Relaxed structures from a DFT study of the reaction Hf-N-H* + WF6 → Hf-N-WF5* + HF (next cycle's ligand exchange; following N-H* + HfCl4 → N-HfCl3* + HCl and then N-HfCl3* + NH3 → N-HfCl2(NH2)* + HCl and then N-HfCl2(NH2)* + NH3 → N-HfCl(NH2)2* + HCl and then N-HfCl(NH2)2* + NH3 → N-Hf(NH2)3* + HCl; the grafted Hf is bonded to one N and two NH2 of the surface) on β-Si3N4(0001) with 6.0 NH2 and 6.0 NH per nm²

They can include metastable forms and reference structures, such as a clean host or a free molecule. Learned potentials proposed many of the starting structures, and made any amorphous part.

A slab (F6H50HfN72Si45W), relaxed in r2SCAN+rVV10 with the first 60 atoms held:
175
Lattice="13.1581 0 0 -6.5791 11.3953 0 0 0 27.5" pbc="T T F"
H 10.907 0.976 6
H 6.859 1.361 6
H 1.971 1.461 6
H 4.328 4.775 6
H 0.28 5.159 6
H 8.55 5.26 6
H -2.251 8.573 6
H 6.859 8.958 6
H 1.971 9.058 6
H 4.546 1.866 6.36
H -0.657 2.727 6.36
H 9.268 3.005 6.359
H -2.033 5.664 6.36
H 5.922 6.525 6.36
H 2.69 6.803 6.359
H 4.546 9.463 6.36
H -0.657 10.323 6.36
H -3.89 10.602 6.359
N 8.772 0 7.197
Si 10.487 0.212 7.197
Si 7.731 1.378 7.197
Si 1.52 2.207 7.197
N -0.203 2.392 7.197
N 4.609 2.426 7.197
N 8.752 2.779 7.197
N 2.193 3.798 7.197
Si 3.908 4.011 7.197
Si 1.152 5.177 7.197
Si 8.099 6.006 7.197
N -1.97 6.225 7.197
N 6.376 6.19 7.197
N 2.173 6.577 7.197
N -4.386 7.597 7.197
Si -2.672 7.809 7.197
Si 7.731 8.975 7.197
Si 1.52 9.804 7.197
N -0.203 9.989 7.197
N 4.609 10.023 7.197
N -4.406 10.375 7.197
N 4.386 0 8.649
N 10.985 1.02 8.649
N 1.97 1.372 8.649
N 6.782 1.406 8.649
Si 5.059 1.591 8.649
Si -1.152 2.42 8.649
Si 9.251 3.586 8.649
N -2.193 3.798 8.649
N 4.406 4.818 8.649
N 0.203 5.205 8.649
N 8.549 5.171 8.649
Si -1.52 5.39 8.649
Si 5.427 6.218 8.649
Si 2.672 7.384 8.649
N 4.386 7.597 8.649
N -2.173 8.617 8.649
N 1.97 8.969 8.649
N 6.782 9.003 8.649
Si 5.059 9.188 8.649
Si -1.152 10.017 8.649
Si -3.908 11.183 8.649
Si 10.485 0.202 10.096
Si 7.737 1.386 10.104
Si 1.507 2.204 10.1
N -0.218 2.385 10.091
N 4.622 2.413 10.102
N 8.76 2.788 10.089
N 2.19 3.795 10.118
Si 3.909 3.996 10.098
Si 1.161 5.186 10.099
Si 8.084 6.009 10.099
N -1.957 6.221 10.096
N 6.359 6.19 10.095
N 2.181 6.589 10.095
N -4.384 7.597 10.119
Si -2.666 7.806 10.103
Si 7.738 8.984 10.099
Si 1.497 9.805 10.088
N -0.23 9.983 10.128
N 4.612 10.012 10.091
N -4.391 10.384 10.101
N 2.188 11.392 10.117
N 10.973 1.006 11.549
N 1.965 1.377 11.547
Si -1.167 2.403 11.547
Si 9.261 3.609 11.536
N 4.386 4.816 11.544
N 8.524 5.169 11.547
N 1.99 8.983 11.528
N 6.782 8.993 11.541
Si 5.068 9.182 11.544
N 6.804 1.406 11.568
Si 5.084 1.587 11.566
N -2.182 3.804 11.627
N 0.222 5.225 11.554
Si -1.494 5.387 11.551
Si 5.409 6.203 11.551
Si 2.669 7.396 11.554
N -2.196 8.608 11.577
Si -1.148 9.995 11.641
Si -3.901 11.197 11.563
N 4.398 0.002 11.68
N 4.384 7.595 11.656
N -0.165 2.401 12.925
N 4.592 2.491 12.928
N 8.788 2.751 12.921
N -2.012 6.247 12.936
N 6.393 6.177 12.946
Si 1.506 9.845 12.938
N 4.567 10.069 12.919
N -4.425 10.305 12.924
Si 10.462 0.238 13.017
Si 7.738 1.418 13.038
Si 1.532 2.208 13.005
Si 3.893 4.039 13.012
Si 1.138 5.152 13.024
Si 8.088 5.974 13.016
N 2.166 6.538 12.961
Si -2.747 7.778 12.982
Si 7.697 8.953 13.01
N 8.75 0.014 13.149
N 2.194 3.796 13.144
N 8.716 7.571 13.12
N -0.185 9.895 13.056
H 9.531 2.728 13.615
H -0.509 3.063 13.619
H -2.369 5.604 13.641
H 2.96 6.406 13.595
H 6.051 6.837 13.641
H 4.473 9.461 13.722
H 4.392 1.937 13.751
H -4.037 10.647 13.795
H 1.838 7.98 14.278
N 10.889 1.095 14.44
N 2.015 1.37 14.428
N 4.294 4.931 14.438
N 0.151 5.032 14.43
N 8.673 5.193 14.439
N 6.728 8.924 14.446
N 1.8 8.99 14.447
H 4.44 0.277 14.458
N 6.957 1.667 14.549
H 11.845 1.335 14.647
H 6.577 2.603 14.627
H 8.415 4.233 14.613
H 5.272 5.126 14.594
N -2.299 8.438 14.566
H -0.373 5.843 14.732
H 6.246 9.789 14.654
H 1.418 0.626 14.762
H 6.223 1.037 14.865
H -3.028 9.046 14.948
H 2.581 9.26 15.028
H 2.241 1.968 15.212
H 0.634 4.628 15.222
H -2.287 7.629 15.187
Hf -0.393 9.468 15.181
H 10.321 0.988 15.266
H 3.878 4.54 15.276
H 8.593 5.746 15.283
H 7.285 8.681 15.258
N -1.791 11.152 15.26
H 7.816 0.326 15.969
H 0.84 7.102 16.127
F -3.99 10.128 16.116
N 0.062 7.739 16.227
F 4.068 1.872 16.411
N 0.912 10.901 16.487
W 3.843 0.022 16.883
H 1.699 10.432 16.919
F -1.559 9.634 16.995
H -0.453 7.484 17.061
F 2.175 0.837 17.187
H 0.322 11.258 17.241
F 5.3 0.53 17.98
F -3.185 10.524 18.479

A slab (F6H50HfN72Si45W), relaxed in r2SCAN+rVV10 with the first 60 atoms held:
175
Lattice="13.1581 0 0 -6.5791 11.3953 0 0 0 27.5" pbc="T T F"
H 10.907 0.976 6
H 6.859 1.361 6
H 1.971 1.461 6
H 4.328 4.775 6
H 0.28 5.159 6
H 8.55 5.26 6
H -2.251 8.573 6
H 6.859 8.958 6
H 1.971 9.058 6
H 4.546 1.866 6.36
H -0.657 2.727 6.36
H 9.268 3.005 6.359
H -2.033 5.664 6.36
H 5.922 6.525 6.36
H 2.69 6.803 6.359
H 4.546 9.463 6.36
H -0.657 10.323 6.36
H -3.89 10.602 6.359
N 8.772 0 7.197
Si 10.487 0.212 7.197
Si 7.731 1.378 7.197
Si 1.52 2.207 7.197
N -0.203 2.392 7.197
N 4.609 2.426 7.197
N 8.752 2.779 7.197
N 2.193 3.798 7.197
Si 3.908 4.011 7.197
Si 1.152 5.177 7.197
Si 8.099 6.006 7.197
N -1.97 6.225 7.197
N 6.376 6.19 7.197
N 2.173 6.577 7.197
N -4.386 7.597 7.197
Si -2.672 7.809 7.197
Si 7.731 8.975 7.197
Si 1.52 9.804 7.197
N -0.203 9.989 7.197
N 4.609 10.023 7.197
N -4.406 10.375 7.197
N 4.386 0 8.649
N 10.985 1.02 8.649
N 1.97 1.372 8.649
N 6.782 1.406 8.649
Si 5.059 1.591 8.649
Si -1.152 2.42 8.649
Si 9.251 3.586 8.649
N -2.193 3.798 8.649
N 4.406 4.818 8.649
N 0.203 5.205 8.649
N 8.549 5.171 8.649
Si -1.52 5.39 8.649
Si 5.427 6.218 8.649
Si 2.672 7.384 8.649
N 4.386 7.597 8.649
N -2.173 8.617 8.649
N 1.97 8.969 8.649
N 6.782 9.003 8.649
Si 5.059 9.188 8.649
Si -1.152 10.017 8.649
Si -3.908 11.183 8.649
N 8.763 0.001 10.127
Si 10.485 0.201 10.097
Si 7.734 1.393 10.107
Si 1.509 2.204 10.101
N -0.215 2.385 10.089
N 4.62 2.409 10.098
N 8.76 2.789 10.088
N 2.194 3.796 10.12
Si 3.913 3.993 10.1
Si 1.164 5.187 10.1
Si 8.081 6.007 10.099
N -1.956 6.222 10.092
N 6.356 6.188 10.097
N 2.183 6.592 10.098
N 8.771 7.595 10.118
Si -2.668 7.806 10.101
Si 7.737 8.985 10.099
Si 1.496 9.805 10.093
N -0.229 9.984 10.128
N 4.608 10.01 10.091
N -4.397 10.384 10.097
N 10.982 1.001 11.548
Si -1.165 2.404 11.542
Si 9.274 3.614 11.529
N 8.52 5.164 11.546
Si -1.487 5.39 11.544
N 1.985 8.99 11.54
N 6.783 9.008 11.544
Si 5.068 9.178 11.543
N 1.954 1.374 11.552
N 6.796 1.435 11.58
Si 5.068 1.576 11.561
N -2.173 3.807 11.609
N 4.407 4.79 11.558
N 0.228 5.229 11.553
Si 5.409 6.196 11.558
Si 2.666 7.402 11.56
N -2.196 8.603 11.572
Si -1.152 9.99 11.641
Si -3.906 11.194 11.558
N 4.384 7.59 11.655
N -2.187 11.388 11.652
N -0.177 2.409 12.928
N 8.845 2.733 12.911
N -2.013 6.241 12.926
N 4.553 10.058 12.919
N -4.412 10.308 12.929
Si 10.467 0.233 13.014
Si 7.751 1.433 13.027
Si 1.515 2.208 13.011
N 4.532 2.423 12.952
Si 3.887 4.013 13.02
Si 1.14 5.158 13.027
Si 8.089 5.98 13.012
N 6.395 6.184 12.95
N 2.169 6.541 12.967
Si -2.746 7.77 12.973
Si 7.701 8.96 13.013
Si 1.492 9.856 12.954
N 2.186 3.793 13.145
N 8.715 7.574 13.109
N -0.197 9.905 13.06
N 8.752 0.027 13.166
H 4.011 1.794 13.567
H 9.617 2.674 13.573
H -0.519 3.081 13.615
H -2.359 5.601 13.638
H 2.962 6.412 13.601
H 6.062 6.858 13.638
H 4.434 9.442 13.713
H -3.89 10.556 13.763
H 5.993 2.191 14.302
H 1.819 8.007 14.326
N 10.908 1.099 14.436
N 2.045 1.397 14.424
N 4.307 4.912 14.434
N 0.149 5.039 14.431
N 8.685 5.188 14.423
N 6.722 8.919 14.44
N 6.857 1.683 14.497
H 8.447 4.215 14.54
N -2.304 8.424 14.548
N 1.783 9.019 14.472
H 11.881 1.312 14.601
H 5.287 5.117 14.569
H 6.223 9.78 14.624
H 1.602 0.537 14.711
H -0.351 5.862 14.745
H 4.907 0.638 14.973
H -3.046 9.003 14.954
H 7.394 2.282 15.117
H 2.555 9.297 15.062
H 2.2 1.971 15.243
H 0.631 4.625 15.218
H -2.257 7.613 15.164
Hf -0.437 9.478 15.194
H 10.431 0.846 15.29
H 3.905 4.534 15.283
H 8.567 5.702 15.286
H 7.29 8.722 15.259
N -1.825 11.137 15.417
H 7.346 0.393 15.993
F -4.046 9.993 16.048
H 0.868 7.143 16.132
N 0.055 7.737 16.209
N 0.751 10.926 16.548
F 4.053 1.703 16.775
H 1.684 10.681 16.852
H -0.456 7.472 17.044
F -1.726 9.426 16.976
W -2.842 11.224 17.006
F 2.052 0.663 17.165
H 0.186 11.119 17.377
F 5.129 0.161 18.25
F -3.455 10.198 18.464

A slab (F6H50HfN72Si45W), relaxed in r2SCAN+rVV10 with the first 60 atoms held:
175
Lattice="13.1581 0 0 -6.5791 11.3953 0 0 0 27.5" pbc="T T F"
H 10.907 0.976 6
H 6.859 1.361 6
H 1.971 1.461 6
H 4.328 4.775 6
H 0.28 5.159 6
H 8.55 5.26 6
H -2.251 8.573 6
H 6.859 8.958 6
H 1.971 9.058 6
H 4.546 1.866 6.36
H -0.657 2.727 6.36
H 9.268 3.005 6.359
H -2.033 5.664 6.36
H 5.922 6.525 6.36
H 2.69 6.803 6.359
H 4.546 9.463 6.36
H -0.657 10.323 6.36
H -3.89 10.602 6.359
N 8.772 0 7.197
Si 10.487 0.212 7.197
Si 7.731 1.378 7.197
Si 1.52 2.207 7.197
N -0.203 2.392 7.197
N 4.609 2.426 7.197
N 8.752 2.779 7.197
N 2.193 3.798 7.197
Si 3.908 4.011 7.197
Si 1.152 5.177 7.197
Si 8.099 6.006 7.197
N -1.97 6.225 7.197
N 6.376 6.19 7.197
N 2.173 6.577 7.197
N -4.386 7.597 7.197
Si -2.672 7.809 7.197
Si 7.731 8.975 7.197
Si 1.52 9.804 7.197
N -0.203 9.989 7.197
N 4.609 10.023 7.197
N -4.406 10.375 7.197
N 4.386 0 8.649
N 10.985 1.02 8.649
N 1.97 1.372 8.649
N 6.782 1.406 8.649
Si 5.059 1.591 8.649
Si -1.152 2.42 8.649
Si 9.251 3.586 8.649
N -2.193 3.798 8.649
N 4.406 4.818 8.649
N 0.203 5.205 8.649
N 8.549 5.171 8.649
Si -1.52 5.39 8.649
Si 5.427 6.218 8.649
Si 2.672 7.384 8.649
N 4.386 7.597 8.649
N -2.173 8.617 8.649
N 1.97 8.969 8.649
N 6.782 9.003 8.649
Si 5.059 9.188 8.649
Si -1.152 10.017 8.649
Si -3.908 11.183 8.649
Si 10.485 0.203 10.097
Si 7.736 1.388 10.105
Si 1.511 2.202 10.104
N -0.216 2.381 10.095
N 4.614 2.413 10.101
N 8.761 2.789 10.091
N 2.189 3.794 10.112
Si 3.907 4 10.095
Si 1.161 5.185 10.098
Si 8.084 6.009 10.097
N -1.959 6.221 10.096
N 6.359 6.19 10.094
N 2.18 6.59 10.095
N -4.387 7.596 10.115
Si -2.669 7.807 10.101
Si 7.735 8.983 10.097
Si 1.499 9.804 10.091
N -0.227 9.977 10.126
N 4.611 10.013 10.091
N -4.393 10.382 10.102
N 2.188 11.394 10.119
Si 9.263 3.611 11.537
N 4.376 4.827 11.537
N 0.223 5.223 11.55
N 8.528 5.17 11.545
Si 5.407 6.205 11.549
N 1.987 8.985 11.535
N 6.778 8.989 11.537
Si 5.066 9.182 11.543
N 10.976 1.005 11.552
N 1.976 1.377 11.559
N 6.8 1.407 11.569
Si 5.076 1.58 11.558
Si -1.162 2.402 11.554
N -2.178 3.803 11.635
Si -1.492 5.391 11.552
Si 2.667 7.398 11.554
N -2.21 8.616 11.572
Si -1.145 9.989 11.639
Si -3.892 11.19 11.563
N -2.175 11.388 11.646
N 4.382 7.597 11.657
N -0.162 2.393 12.942
N 4.58 2.474 12.925
N 8.78 2.75 12.921
N 6.395 6.179 12.942
N -1.999 6.262 12.931
Si 1.493 9.841 12.95
N 4.563 10.068 12.922
Si 10.454 0.236 13.015
Si 7.734 1.41 13.03
Si 1.54 2.224 13.009
Si 3.901 4.029 13.001
Si 1.139 5.158 13.019
Si 8.092 5.986 13.007
N 2.165 6.544 12.963
Si -2.742 7.786 12.981
Si 7.703 8.967 13.002
N -4.409 10.32 12.95
N 8.745 0.011 13.145
N 2.202 3.806 13.108
N 8.717 7.584 13.104
N -0.194 9.892 13.061
H 9.531 2.708 13.607
H -0.499 3.086 13.613
H 2.963 6.404 13.589
H 6.056 6.846 13.633
H -2.287 5.629 13.673
H 4.415 9.446 13.706
H -4.477 10.962 13.744
H 4.995 2.11 13.775
H 1.841 7.965 14.275
N 10.858 1.106 14.44
N 4.314 4.904 14.432
N 0.161 5.019 14.428
N 8.677 5.209 14.433
N 6.728 8.938 14.433
N 1.941 1.379 14.467
N 6.831 1.581 14.496
N 1.79 8.973 14.459
H -2.554 11.041 14.458
H 11.805 1.382 14.637
H 8.448 4.239 14.585
H 5.288 5.116 14.592
N -2.324 8.457 14.566
H 6.204 9.783 14.618
H 6.771 2.532 14.839
H -0.242 5.875 14.811
H -3.112 8.995 14.92
H 5.208 0.648 15.009
H 1.164 1.083 15.042
H 2.616 1.845 15.058
H 2.555 9.256 15.056
H 7.151 0.944 15.247
H 0.661 4.551 15.176
H -2.259 7.64 15.173
Hf -0.366 9.465 15.21
N -1.907 11.194 15.232
H 10.306 0.945 15.268
H 3.867 4.567 15.274
H 8.589 5.748 15.284
H 7.275 8.716 15.257
N -0.096 7.577 16.075
F -4.035 10.172 16.084
H 0.827 7.215 16.278
N 0.748 10.811 16.379
H 1.738 10.667 16.533
F 4.106 1.715 16.67
H -0.68 7.332 16.868
F -1.77 9.563 17
W -2.84 11.291 17.064
H 0.385 11.224 17.229
F 2.119 0.76 17.383
F 5.149 0.27 18.21
F -3.442 10.302 18.533

A slab (F5H49HfN72Si45W), relaxed in r2SCAN+rVV10 with the first 60 atoms held:
173
Lattice="13.1581 0 0 -6.5791 11.3953 0 0 0 27.5" pbc="T T F"
H 10.907 0.976 6
H 6.859 1.361 6
H 1.971 1.461 6
H 4.328 4.775 6
H 0.28 5.159 6
H 8.55 5.26 6
H -2.251 8.573 6
H 6.859 8.958 6
H 1.971 9.058 6
H 4.546 1.866 6.36
H -0.657 2.727 6.36
H 9.268 3.005 6.359
H -2.033 5.664 6.36
H 5.922 6.525 6.36
H 2.69 6.803 6.359
H 4.546 9.463 6.36
H -0.657 10.323 6.36
H -3.89 10.602 6.359
N 8.772 0 7.197
Si 10.487 0.212 7.197
Si 7.731 1.378 7.197
Si 1.52 2.207 7.197
N -0.203 2.392 7.197
N 4.609 2.426 7.197
N 8.752 2.779 7.197
N 2.193 3.798 7.197
Si 3.908 4.011 7.197
Si 1.152 5.177 7.197
Si 8.099 6.006 7.197
N -1.97 6.225 7.197
N 6.376 6.19 7.197
N 2.173 6.577 7.197
N -4.386 7.597 7.197
Si -2.672 7.809 7.197
Si 7.731 8.975 7.197
Si 1.52 9.804 7.197
N -0.203 9.989 7.197
N 4.609 10.023 7.197
N -4.406 10.375 7.197
N 4.386 0 8.649
N 10.985 1.02 8.649
N 1.97 1.372 8.649
N 6.782 1.406 8.649
Si 5.059 1.591 8.649
Si -1.152 2.42 8.649
Si 9.251 3.586 8.649
N -2.193 3.798 8.649
N 4.406 4.818 8.649
N 0.203 5.205 8.649
N 8.549 5.171 8.649
Si -1.52 5.39 8.649
Si 5.427 6.218 8.649
Si 2.672 7.384 8.649
N 4.386 7.597 8.649
N -2.173 8.617 8.649
N 1.97 8.969 8.649
N 6.782 9.003 8.649
Si 5.059 9.188 8.649
Si -1.152 10.017 8.649
Si -3.908 11.183 8.649
Si 10.486 0.201 10.096
Si 7.739 1.388 10.097
Si 1.507 2.205 10.102
N -0.219 2.389 10.093
N 4.617 2.411 10.097
N 8.761 2.79 10.091
N 2.191 3.796 10.119
Si 3.91 3.995 10.098
Si 1.16 5.185 10.099
Si 8.084 6.008 10.099
N -1.957 6.221 10.099
N 6.359 6.189 10.095
N 2.182 6.587 10.095
N -4.385 7.596 10.12
Si -2.665 7.807 10.102
Si 7.737 8.983 10.098
Si 1.497 9.803 10.09
N -0.228 9.982 10.13
N 4.613 10.011 10.093
N -4.396 10.383 10.099
N 2.188 11.392 10.116
N 10.974 1.008 11.547
Si -1.169 2.408 11.548
Si 9.256 3.61 11.543
N 8.526 5.172 11.549
N 1.986 8.979 11.533
N 6.783 8.991 11.542
Si 5.069 9.177 11.544
N 1.962 1.377 11.551
N 6.795 1.409 11.552
Si 5.074 1.579 11.558
N -2.186 3.809 11.64
N 4.401 4.799 11.55
N 0.221 5.22 11.552
Si -1.495 5.395 11.561
Si 5.412 6.197 11.555
Si 2.666 7.393 11.555
N -2.199 8.616 11.568
Si -1.144 9.996 11.649
Si -3.902 11.197 11.557
N 4.383 7.589 11.658
N -2.185 11.392 11.662
N -0.173 2.395 12.93
N 4.583 2.458 12.938
N 8.765 2.742 12.922
N 6.4 6.183 12.947
N -1.998 6.272 12.946
Si 1.499 9.844 12.944
N 4.567 10.066 12.92
N -4.435 10.321 12.926
Si 10.463 0.236 13.012
Si 7.727 1.392 13.004
Si 1.522 2.206 13.011
Si 3.897 4.015 13.011
Si 1.137 5.143 13.022
Si 8.096 5.984 13.016
N 2.169 6.527 12.961
Si -2.735 7.8 12.979
Si 7.698 8.959 13.011
N 8.754 0.011 13.132
N 2.197 3.788 13.14
N 8.726 7.581 13.127
N -0.187 9.904 13.07
H 9.511 2.703 13.615
H -0.517 3.062 13.621
H 2.973 6.383 13.579
H 6.058 6.85 13.636
H 4.267 1.828 13.671
H -2.316 5.635 13.673
H 4.43 9.451 13.71
H -4.08 10.734 13.781
H 1.889 7.963 14.253
N 10.864 1.1 14.442
N 2.009 1.394 14.444
N 4.3 4.925 14.426
N 0.14 5.006 14.417
N 8.676 5.194 14.436
N 6.723 8.919 14.441
N 1.81 8.967 14.445
N 6.799 1.48 14.465
N -2.325 8.578 14.526
H 8.407 4.234 14.595
H 5.274 5.13 14.595
H 6.211 9.769 14.637
H 11.821 1.336 14.652
H 6.426 2.396 14.68
H -3.062 9.246 14.74
H 1.461 0.629 14.809
H -0.308 5.849 14.766
H 5.508 0.546 14.883
H 2.559 9.276 15.049
H 2.311 1.974 15.213
H 0.62 4.555 15.187
H -2.45 7.841 15.222
Hf -0.313 9.451 15.229
H 10.32 0.895 15.268
H 7.302 1.068 15.258
H 3.836 4.62 15.272
H 8.601 5.737 15.285
H 7.265 8.678 15.262
N 4.832 0.009 15.529
N -0.015 7.567 16.025
H 0.875 7.091 16.059
F -4.129 10.214 16.156
N 0.836 10.738 16.421
H -0.54 7.294 16.848
H 1.734 10.421 16.769
F -1.734 9.331 17.041
W -2.656 11.074 17.024
F 2.919 1.235 17.16
H 0.428 11.29 17.167
F 5.201 0.406 18.181
F -3.436 10.363 18.627

A slab (F5H49HfN72Si45W), relaxed in r2SCAN+rVV10 with the first 60 atoms held:
173
Lattice="13.1581 0 0 -6.5791 11.3953 0 0 0 27.5" pbc="T T F"
H 10.907 0.976 6
H 6.859 1.361 6
H 1.971 1.461 6
H 4.328 4.775 6
H 0.28 5.159 6
H 8.55 5.26 6
H -2.251 8.573 6
H 6.859 8.958 6
H 1.971 9.058 6
H 4.546 1.866 6.36
H -0.657 2.727 6.36
H 9.268 3.005 6.359
H -2.033 5.664 6.36
H 5.922 6.525 6.36
H 2.69 6.803 6.359
H 4.546 9.463 6.36
H -0.657 10.323 6.36
H -3.89 10.602 6.359
N 8.772 0 7.197
Si 10.487 0.212 7.197
Si 7.731 1.378 7.197
Si 1.52 2.207 7.197
N -0.203 2.392 7.197
N 4.609 2.426 7.197
N 8.752 2.779 7.197
N 2.193 3.798 7.197
Si 3.908 4.011 7.197
Si 1.152 5.177 7.197
Si 8.099 6.006 7.197
N -1.97 6.225 7.197
N 6.376 6.19 7.197
N 2.173 6.577 7.197
N -4.386 7.597 7.197
Si -2.672 7.809 7.197
Si 7.731 8.975 7.197
Si 1.52 9.804 7.197
N -0.203 9.989 7.197
N 4.609 10.023 7.197
N -4.406 10.375 7.197
N 4.386 0 8.649
N 10.985 1.02 8.649
N 1.97 1.372 8.649
N 6.782 1.406 8.649
Si 5.059 1.591 8.649
Si -1.152 2.42 8.649
Si 9.251 3.586 8.649
N -2.193 3.798 8.649
N 4.406 4.818 8.649
N 0.203 5.205 8.649
N 8.549 5.171 8.649
Si -1.52 5.39 8.649
Si 5.427 6.218 8.649
Si 2.672 7.384 8.649
N 4.386 7.597 8.649
N -2.173 8.617 8.649
N 1.97 8.969 8.649
N 6.782 9.003 8.649
Si 5.059 9.188 8.649
Si -1.152 10.017 8.649
Si -3.908 11.183 8.649
N 8.772 0 10.115
Si 10.491 0.203 10.101
Si 7.739 1.388 10.1
Si 1.506 2.206 10.105
N -0.22 2.393 10.097
N 4.615 2.414 10.095
N 8.761 2.793 10.096
N 2.19 3.796 10.124
Si 3.909 3.997 10.099
Si 1.157 5.185 10.102
Si 8.085 6.005 10.101
N -1.956 6.222 10.102
N 6.36 6.184 10.095
N 2.184 6.582 10.089
N -4.386 7.595 10.121
Si -2.668 7.806 10.096
Si 7.732 8.98 10.1
Si 1.503 9.808 10.084
N -0.223 9.987 10.115
N 4.616 10.011 10.096
N -4.401 10.384 10.1
Si 2.676 7.391 11.542
N 1.989 8.972 11.515
N 6.78 8.976 11.544
N 4.388 0.001 11.644
N 10.98 1.01 11.551
N 1.959 1.383 11.564
N 6.794 1.402 11.552
Si 5.076 1.581 11.55
Si -1.17 2.412 11.556
Si 9.251 3.605 11.558
N 4.403 4.798 11.552
N 0.22 5.225 11.56
N 8.532 5.175 11.554
Si -1.497 5.403 11.571
Si 5.417 6.197 11.555
N -2.204 8.631 11.552
Si 5.067 9.179 11.553
Si -1.145 10.012 11.615
Si -3.909 11.197 11.556
N -2.188 3.814 11.658
N 4.388 7.588 11.654
N -0.166 2.417 12.943
N 4.553 2.453 12.924
N 8.756 2.739 12.941
N 6.408 6.184 12.946
N 2.185 6.525 12.941
Si 1.514 9.829 12.93
N 4.57 10.067 12.931
N -4.452 10.342 12.94
Si 10.465 0.241 13.024
Si 7.724 1.383 13.022
Si 1.527 2.227 13.016
Si 3.898 4.023 13.016
Si 1.14 5.163 13.03
Si 8.105 5.991 13.02
N -1.986 6.298 12.958
Si -2.73 7.821 12.968
Si 7.692 8.969 13.017
N -0.181 9.947 13.024
N 8.734 7.595 13.138
N 2.177 11.394 13.126
N 2.197 3.803 13.154
H 9.52 2.662 13.615
H -0.511 3.098 13.62
H 2.975 6.415 13.581
H 6.056 6.845 13.636
H 4.401 1.841 13.716
H -2.307 5.668 13.691
H 4.41 9.47 13.733
H -4.45 10.981 13.739
H 1.776 7.918 14.207
H -2.907 9.647 14.225
N 10.858 1.164 14.412
N 4.317 4.914 14.431
N 0.165 5.079 14.444
N 8.693 5.204 14.433
N -2.351 8.805 14.413
N 1.777 8.922 14.412
N 1.927 1.351 14.477
N 6.855 1.556 14.504
N 6.739 8.915 14.451
H 11.817 1.428 14.568
H 8.478 4.231 14.586
H 5.285 5.125 14.618
H 6.048 0.96 14.696
H 6.556 2.513 14.653
H 6.139 9.681 14.718
H -0.281 5.932 14.775
H 1.127 0.99 14.982
H 2.572 9.164 14.996
H 2.526 1.833 15.133
Hf -0.344 9.548 15.14
H 0.651 4.649 15.221
H -2.811 8.361 15.205
H 10.393 0.924 15.277
H 3.806 4.697 15.274
H 8.649 5.732 15.292
H 7.186 8.515 15.264
H 7.546 0.372 15.819
H -2.625 11.009 15.912
N -1.613 10.993 15.955
N -0.378 7.733 16.117
F 3.721 9.998 16.195
N 1.113 10.862 16.319
H 0.482 7.425 16.559
H 5.249 0.205 16.714
H -1.14 7.366 16.674
F 9.543 0.926 17.289
W 2.436 10.531 17.54
F 2.128 8.698 17.694
F 3.973 10.531 18.671
F 1.441 10.823 19.079
